Relaxed point defects in Be2GeSiN4 (I-4)

Each is one defect in a periodic cell, named by the atoms that it adds and removes. Nearby atoms may have rearranged, and its site needn't be the most stable one. Unless it was free, the lattice is the bulk crystal's, which may come from another functional.

One interstitial Ag atom (AgBe24Ge12N48Si12, charge +1), loosely relaxed in r2SCAN:
97
Lattice="-6.1724 -6.1724 -4.1333 6.1724 -6.1724 -4.1333 4.1149 -4.1149 8.2666" pbc="T T T"
N -0.907 -11.31 -7.214
Be 0.036 -10.276 -6.228
N 1.099 -11.327 -5.278
N -1.116 -9.324 -5.238
N 3.047 -9.291 -5.237
Ge 0.006 -12.333 -4.17
Be 2.044 -10.339 -4.21
Ge -0.028 -8.248 -4.193
Ge 4.169 -8.21 -4.205
Be -2.048 -10.288 -4.146
Be -2.051 -6.196 -4.144
N 0.833 -9.596 -3.31
N 3.291 -6.878 -3.321
N 1.067 -13.409 -3.092
N 3.053 -11.246 -3.06
N 5.158 -9.296 -3.054
N -5.167 -7.163 -3.094
N -1.04 -7.161 -3.059
N -3.039 -5.223 -3.087
N 1.07 -5.223 -3.067
Ag 2.058 -8.229 -2.386
Be 2.062 -12.361 -2.113
Si -0.069 -10.356 -2.11
Si 4.125 -10.295 -2.062
Be -2.049 -8.231 -2.084
Be 6.176 -8.222 -2.087
Si -4.101 -6.204 -2.105
Si -0.004 -6.168 -2.063
Si 4.191 -6.115 -2.12
Be -2.055 -4.116 -2.089
Be 2.059 -4.115 -2.115
N 3.149 -13.334 -1.092
N 0.944 -11.403 -1.122
N 5.11 -11.358 -1.083
N -0.97 -9.245 -1.098
N -3.125 -7.239 -1.094
N 5.085 -7.229 -1.107
N -0.982 -5.094 -1.09
N 3.163 -5.081 -1.125
N 0.979 -3.134 -1.105
N 3.231 -9.361 -0.865
N 0.877 -7.108 -0.86
Be 2.049 -8.242 -0.186
Ge 2.08 -14.41 -0.022
Be 4.152 -12.379 -0.011
Ge 2.062 -10.516 0.012
Ge 6.192 -10.291 -0.006
Be 4.241 -8.251 0.014
Be -4.108 -8.213 -0.011
Be -0.132 -8.21 0.016
Ge -2.066 -6.156 -0.013
Ge 2.055 -5.961 0.021
Be -0.026 -4.085 -0.009
Ge 2.058 -2.072 -0.028
N 1.08 -9.183 0.963
N 3.022 -7.309 0.965
N 5.144 -13.315 1.059
N 3.142 -11.461 1.112
N 7.254 -11.373 1.061
N -3.108 -9.195 1.053
N 5.144 -9.203 1.082
N -1.023 -7.248 1.085
N 5.029 -5.174 1.064
N 0.973 -5.008 1.119
N 3.123 -3.142 1.063
Si 6.195 -12.344 2.048
Be -0.017 -10.319 2.046
Be 8.252 -10.279 2.037
Si 6.195 -8.208 2.038
Si 2.039 -12.405 2.064
Be 4.139 -10.306 2.054
Si -2.065 -8.229 2.06
Si 2.056 -8.248 2.113
Be -0.005 -6.169 2.067
Be 4.102 -6.191 2.058
Si 2.061 -4.065 2.091
N 1.087 -11.295 3.022
N 5.209 -11.29 3.029
N -1.054 -9.29 3.012
N 3.037 -9.312 3.038
N 7.172 -9.246 2.994
N 1.091 -7.181 3.044
N 5.172 -7.189 3.023
N 3.021 -5.18 3.037
N 1.088 -3.023 3.068
Be 6.21 -10.24 4.049
Be -2.028 -10.286 4.096
Ge 4.125 -8.256 4.125
Ge 0.005 -8.245 4.128
Be 2.065 -6.173 4.127
Be 6.15 -6.211 4.095
Ge 4.109 -4.123 4.121
N 3.069 -7.154 5.178
N 7.155 -7.157 5.167
N 5.201 -5.21 5.164
Si 4.141 -6.185 6.155
N 3.206 -5.108 7.12

One interstitial Ag atom (AgBe24Ge12N48Si12, charge +3), loosely relaxed in r2SCAN:
97
Lattice="-6.1724 -6.1724 -4.1333 6.1724 -6.1724 -4.1333 4.1149 -4.1149 8.2666" pbc="T T T"
N -0.915 -11.293 -7.235
Be 0.034 -10.254 -6.237
N 1.072 -11.303 -5.257
N -1.137 -9.32 -5.258
N 3.025 -9.252 -5.182
Be 2.038 -10.364 -4.197
Ge -0.123 -8.223 -4.213
Ge 4.239 -8.198 -4.223
Ge 0.004 -12.341 -4.15
N 3.309 -6.86 -3.257
N 0.786 -9.58 -3.246
N 3.041 -11.243 -3.071
N 5.169 -9.287 -3.06
N -5.18 -7.137 -3.094
N -1.077 -7.143 -3.061
N -3.053 -5.191 -3.075
N 1.052 -5.202 -3.079
Ag 2.056 -8.224 -2.645
Be 2.055 -12.368 -2.117
Si -0.136 -10.39 -2.065
Si 4.135 -10.305 -2.093
Be -2.089 -8.223 -2.082
Be 6.186 -8.212 -2.087
Si -4.114 -6.181 -2.104
Si -0.033 -6.14 -2.093
Si 4.233 -6.055 -2.076
Be -2.059 -4.111 -2.087
Be 2.046 -4.089 -2.124
N 3.154 -13.319 -1.109
N 0.926 -11.408 -1.13
N 5.096 -11.345 -1.093
N -1.004 -9.242 -1.099
N -3.149 -7.224 -1.096
N 5.087 -7.214 -1.107
N -0.984 -5.092 -1.092
N 3.157 -5.054 -1.133
N 0.968 -3.117 -1.11
N 3.164 -9.31 -0.988
N 0.931 -7.15 -0.995
Be 2.05 -8.238 -0.227
Ge 2.077 -14.38 -0.042
Be 4.146 -12.364 -0.022
Ge 2.037 -10.505 -0.014
Ge 6.184 -10.286 -0.016
Be -4.12 -8.213 -0.018
Be -0.139 -8.237 -0.017
Be 4.23 -8.223 -0.013
Ge -2.074 -6.159 -0.025
Ge 2.055 -5.958 -0.012
Be -0.019 -4.084 -0.026
Be 4.095 -4.099 -0.011
Ge 2.044 -2.052 -0.029
N 1.072 -9.164 0.924
N 3.007 -7.306 0.929
N 0.974 -13.318 1.02
N 7.228 -7.249 1.048
N 5.012 -5.164 1.048
N 5.136 -13.299 1.066
N 3.135 -11.431 1.089
N 7.239 -11.362 1.067
N -3.123 -9.182 1.051
N 5.112 -9.205 1.061
N -1.008 -7.242 1.05
N 0.964 -5.021 1.085
N 3.108 -3.132 1.054
Si 2.014 -12.377 2.042
Be -0.034 -10.311 2.041
Be 4.107 -10.278 2.048
Be 8.239 -10.26 2.025
Si -2.06 -8.219 2.042
Si 6.167 -8.213 2.034
Be -0.008 -6.166 2.048
Si 6.181 -12.325 2.054
Si 2.037 -8.237 2.093
Be 4.076 -6.189 2.053
Si 2.047 -4.068 2.074
N 1.073 -11.278 3.015
N -1.053 -9.271 3.004
N 3.015 -9.297 3.029
N 7.162 -9.25 3.004
N 1.079 -7.167 3.028
N 5.152 -7.182 3.012
N 3.003 -5.179 3.026
N 5.197 -11.29 3.074
N 1.077 -3.026 3.055
Be -2.016 -10.256 4.087
Be 2.031 -10.282 4.112
Be 6.184 -10.186 4.063
Ge -0.001 -8.223 4.122
Ge 4.094 -8.232 4.115
Be 2.047 -6.166 4.119
Be 6.13 -6.209 4.095
Ge 4.074 -4.121 4.125
N 3.045 -7.14 5.187
N 5.185 -5.198 5.156
Si 4.137 -6.172 6.146
N 3.205 -5.069 7.113

One interstitial Ag atom (AgBe24Ge12N48Si12, charge -1), loosely relaxed in r2SCAN:
97
Lattice="-6.1724 -6.1724 -4.1333 6.1724 -6.1724 -4.1333 4.1149 -4.1149 8.2666" pbc="T T T"
N -0.972 -11.362 -7.178
Be -0.011 -10.3 -6.223
N 2.812 -9.537 -5.45
N 1.015 -11.398 -5.255
N -1.122 -9.303 -5.238
Be 1.943 -10.491 -4.242
Ge -0.072 -8.246 -4.165
Be -2.054 -10.262 -4.079
Ge -4.073 -8.238 -4.137
Be 2.05 -6.087 -4.046
Ag 2.74 -8.477 -3.707
N 0.888 -9.476 -3.186
N 3.051 -11.261 -3.054
N -3.053 -5.255 -3.096
N -3.033 -9.291 -3.009
N -1.056 -7.154 -3.045
N 1.009 -5.163 -3.043
N 5.304 -9.364 -2.895
N 2.89 -6.815 -2.721
Be 2.057 -12.356 -2.06
Si -0.04 -10.321 -2.057
Si -4.115 -6.216 -2.091
Si 0.002 -6.179 -2.054
Be -2.028 -4.13 -2.1
Be 2.097 -4.113 -2.055
Si 4.129 -10.275 -2.047
Be -2.046 -8.225 -2.035
Be 6.19 -8.231 -2.022
Si 4.163 -6.095 -1.986
Be 2.203 -7.936 -1.669
N 3.126 -13.359 -1.09
N 0.973 -11.356 -1.084
N 5.069 -11.365 -1.053
N -0.964 -9.231 -1.056
N -3.14 -7.236 -1.065
N -0.965 -5.161 -1.061
N 1.083 -3.13 -1.092
N 3.145 -9.216 -1.022
N 0.933 -7.19 -0.961
N 5.083 -7.24 -1.04
N 3.186 -5.024 -0.972
Ge -1.428 -2.493 -0.441
Be 4.084 -12.362 -0.03
Ge 2.034 -10.296 0.006
Ge 6.176 -10.299 0.004
Be -4.099 -8.23 0.018
Be -0.016 -8.224 0.043
Be 4.136 -8.234 0.039
Ge -2.053 -6.184 0.012
Ge 6.15 -6.209 0.043
Be 0.063 -4.153 0.013
Ge 2.089 -6.105 0.058
N 0.999 -13.335 1.046
N 5.044 -13.332 1
N 3.101 -11.385 1.059
N 7.222 -11.395 1.079
N -3.11 -9.19 1.07
N 0.988 -9.206 1.082
N 5.121 -9.214 1.086
N -1.002 -7.258 1.102
N 3.117 -7.268 1.09
N 7.244 -7.273 1.097
N 1.018 -5.074 1.128
N 5.07 -5.133 1.113
N 1.004 -1.006 1.06
Si 2.04 -12.362 2.039
Si 6.113 -12.387 1.993
Be 0.002 -10.296 2.065
Be 4.103 -10.3 2.054
Be 8.24 -10.298 2.091
Si 6.185 -8.253 2.078
Si -2.055 -8.241 2.076
Si 2.049 -8.237 2.067
Be -0.006 -6.174 2.089
Be 4.108 -6.191 2.087
Si 2.075 -4.091 2.105
N 1.103 -11.288 3.04
N 5.167 -11.305 3.038
N -1.055 -9.283 3.047
N 3.023 -9.311 3.033
N 5.215 -7.185 3.042
N 7.137 -9.31 3.077
N 1.087 -7.171 3.053
N 3.039 -5.168 3.07
N 1.115 -3.048 3.107
Be -2.036 -10.267 4.123
Be 2.06 -10.3 4.114
Ge 8.241 -8.259 4.133
Ge 0.008 -8.239 4.13
Ge 4.104 -8.234 4.096
Be 2.061 -6.174 4.115
Be 6.182 -6.192 4.114
Ge 4.124 -4.124 4.157
N 3.069 -7.133 5.11
N 5.216 -5.225 5.182
Si 4.137 -6.198 6.175
N 3.251 -4.938 7.12

One interstitial Ag atom (AgBe24Ge12N48Si12, atomic moments summing to 0.7 μB), loosely relaxed in r2SCAN:
97
Lattice="-6.1724 -6.1724 -4.1333 6.1724 -6.1724 -4.1333 4.1149 -4.1149 8.2666" pbc="T T T"
N -0.967 -11.365 -7.187
Be -0.007 -10.299 -6.221
N 2.921 -9.503 -5.438
N 1.031 -11.385 -5.259
N -1.127 -9.306 -5.244
Be 1.961 -10.506 -4.233
Ge -0.085 -8.25 -4.167
Be 2.067 -14.402 -4.114
Be -2.054 -10.262 -4.079
Ge -4.087 -8.241 -4.136
Be 2.055 -6.079 -4.045
Ag 2.66 -8.479 -3.658
N 0.869 -9.498 -3.204
N 3.052 -11.264 -3.057
N -3.058 -5.261 -3.103
N 5.292 -9.374 -2.952
N -3.041 -9.292 -3.015
N -1.057 -7.15 -3.044
N 1.012 -5.162 -3.04
N 2.901 -6.809 -2.718
Be 2.058 -12.357 -2.056
Si -0.045 -10.327 -2.057
Si -4.117 -6.221 -2.093
Si 0.004 -6.176 -2.054
Be -2.035 -4.184 -2.14
Be 2.082 -4.117 -2.057
Si 4.12 -10.283 -2.049
Be -2.047 -8.225 -2.04
Be 6.189 -8.229 -2.033
Si 4.171 -6.086 -1.981
Be 2.216 -7.918 -1.641
N 3.131 -13.355 -1.081
N 0.978 -11.355 -1.085
N 5.073 -11.357 -1.057
N -0.964 -9.225 -1.062
N -3.138 -7.236 -1.067
N -0.967 -5.138 -1.064
N 1.023 -3.122 -1.087
N 3.155 -9.215 -1.022
N 0.93 -7.183 -0.957
N 5.092 -7.237 -1.043
N 3.179 -5.016 -0.976
Ge -1.515 -2.453 -0.402
Be 0.019 -12.361 -0.03
Be 4.091 -12.359 -0.019
Ge -2.051 -10.282 0.011
Ge 2.039 -10.295 0.007
Ge 6.173 -10.292 0.004
Be -0.013 -8.224 0.042
Be 4.144 -8.229 0.044
Ge -2.051 -6.187 0.012
Ge 6.157 -6.202 0.042
Be 0.068 -4.178 0.026
Ge 2.095 -6.105 0.061
N 5.067 -13.334 1.021
N -0.942 -11.377 1.028
N 3.104 -11.384 1.064
N 7.229 -11.387 1.075
N -3.114 -9.198 1.079
N 0.992 -9.205 1.083
N 5.123 -9.213 1.092
N -1.002 -7.259 1.101
N 3.119 -7.268 1.091
N 7.245 -7.27 1.098
N 1.018 -5.076 1.129
N 5.065 -5.137 1.112
N 0.996 -1.006 1.058
Si 2.038 -12.363 2.037
Si 6.133 -12.377 1.993
Be 0.01 -10.289 2.061
Be 4.107 -10.301 2.057
Be 8.231 -10.297 2.073
Si -2.059 -8.237 2.076
Si 2.052 -8.238 2.067
Si 6.186 -8.249 2.08
Be -0.004 -6.176 2.089
Be 4.108 -6.193 2.086
Si 2.072 -4.092 2.105
N 1.093 -11.297 3.04
N 5.179 -11.314 3.044
N -1.07 -9.293 3.046
N 3.025 -9.308 3.041
N 5.212 -7.185 3.048
N 7.145 -9.311 3.076
N 1.09 -7.175 3.059
N 3.035 -5.17 3.073
N 1.103 -3.045 3.097
Be -2.036 -10.279 4.129
Be 2.058 -10.307 4.11
Ge 8.239 -8.252 4.137
Ge 0.003 -8.245 4.123
Ge 4.108 -8.236 4.103
Be 2.062 -6.172 4.124
N 7.162 -7.162 5.184
N 3.076 -7.134 5.152
Si 4.185 -6.177 6.13
N 3.251 -5.014 7.102

One interstitial Ag atom (AgBe24Ge12N48Si12, charge +2, atomic moments summing to 0.8 μB), loosely relaxed in r2SCAN:
97
Lattice="-6.1724 -6.1724 -4.1333 6.1724 -6.1724 -4.1333 4.1149 -4.1149 8.2666" pbc="T T T"
N -0.913 -11.291 -7.23
Be 0.03 -10.256 -6.24
N 1.079 -11.307 -5.271
N -1.134 -9.316 -5.255
N 3.031 -9.266 -5.215
Ge 0 -12.331 -4.163
Be 2.036 -10.345 -4.209
Ge -0.086 -8.231 -4.211
Ge 4.203 -8.197 -4.221
N 0.798 -9.584 -3.281
N 3.299 -6.861 -3.291
N 3.042 -11.236 -3.07
N 5.156 -9.286 -3.061
N -5.18 -7.144 -3.098
N -1.063 -7.146 -3.065
N -3.053 -5.201 -3.085
N 1.054 -5.211 -3.078
Ag 2.053 -8.222 -2.533
Be 2.052 -12.358 -2.12
Si -0.115 -10.372 -2.093
Si 4.126 -10.296 -2.08
Be -2.075 -8.222 -2.088
Be 6.175 -8.211 -2.091
Si -4.114 -6.186 -2.108
Si -0.028 -6.146 -2.08
Si 4.213 -6.075 -2.103
Be -2.066 -4.106 -2.092
Be 2.046 -4.097 -2.125
N 3.146 -13.321 -1.108
N 0.928 -11.399 -1.131
N 5.097 -11.347 -1.091
N -0.992 -9.239 -1.104
N -3.143 -7.226 -1.101
N 5.08 -7.214 -1.111
N -0.991 -5.086 -1.093
N 3.154 -5.062 -1.135
N 0.967 -3.121 -1.112
N 3.188 -9.326 -0.934
N 0.903 -7.126 -0.936
Be 2.044 -8.23 -0.221
Ge 2.072 -14.388 -0.039
Be 4.142 -12.366 -0.022
Ge 2.041 -10.503 -0.006
Ge 6.182 -10.282 -0.016
Be -4.12 -8.207 -0.02
Be -0.14 -8.22 -0.004
Be 4.23 -8.231 -0.004
Ge -2.077 -6.153 -0.024
Ge 2.048 -5.953 0
Be -0.029 -4.078 -0.021
Be 4.102 -4.103 -0.017
Ge 2.043 -2.056 -0.033
N 1.067 -9.168 0.937
N 3.009 -7.302 0.941
N -3.122 -9.184 1.047
N 7.228 -7.238 1.04
N 5.135 -13.3 1.056
N 3.132 -11.438 1.094
N 7.241 -11.361 1.058
N 5.122 -9.198 1.067
N -1.02 -7.239 1.061
N 5.009 -5.167 1.051
N 0.963 -5.009 1.097
N 3.109 -3.131 1.053
Si 2.019 -12.384 2.045
Si 6.183 -12.329 2.046
Be -0.035 -10.313 2.042
Be 4.117 -10.287 2.046
Be 8.239 -10.263 2.024
Si -2.068 -8.218 2.043
Si 6.176 -8.205 2.031
Si 2.039 -8.238 2.094
Be -0.013 -6.163 2.053
Be 4.082 -6.187 2.05
Si 2.047 -4.061 2.077
N 1.074 -11.281 3.014
N 5.197 -11.284 3.046
N -1.061 -9.275 3.002
N 3.019 -9.299 3.028
N 7.16 -9.244 2.995
N 1.079 -7.169 3.03
N 5.156 -7.182 3.013
N 3.006 -5.174 3.026
N 1.076 -3.019 3.056
Be -2.028 -10.264 4.087
Be 2.04 -10.289 4.113
Be 6.189 -10.207 4.051
Ge -0.003 -8.229 4.119
Ge 4.102 -8.239 4.115
Be 2.05 -6.164 4.117
Be 6.134 -6.205 4.09
Ge 4.085 -4.118 4.119
N 3.05 -7.142 5.178
N 7.144 -7.147 5.155
N 5.187 -5.199 5.155
Si 4.133 -6.173 6.146
N 3.199 -5.082 7.111
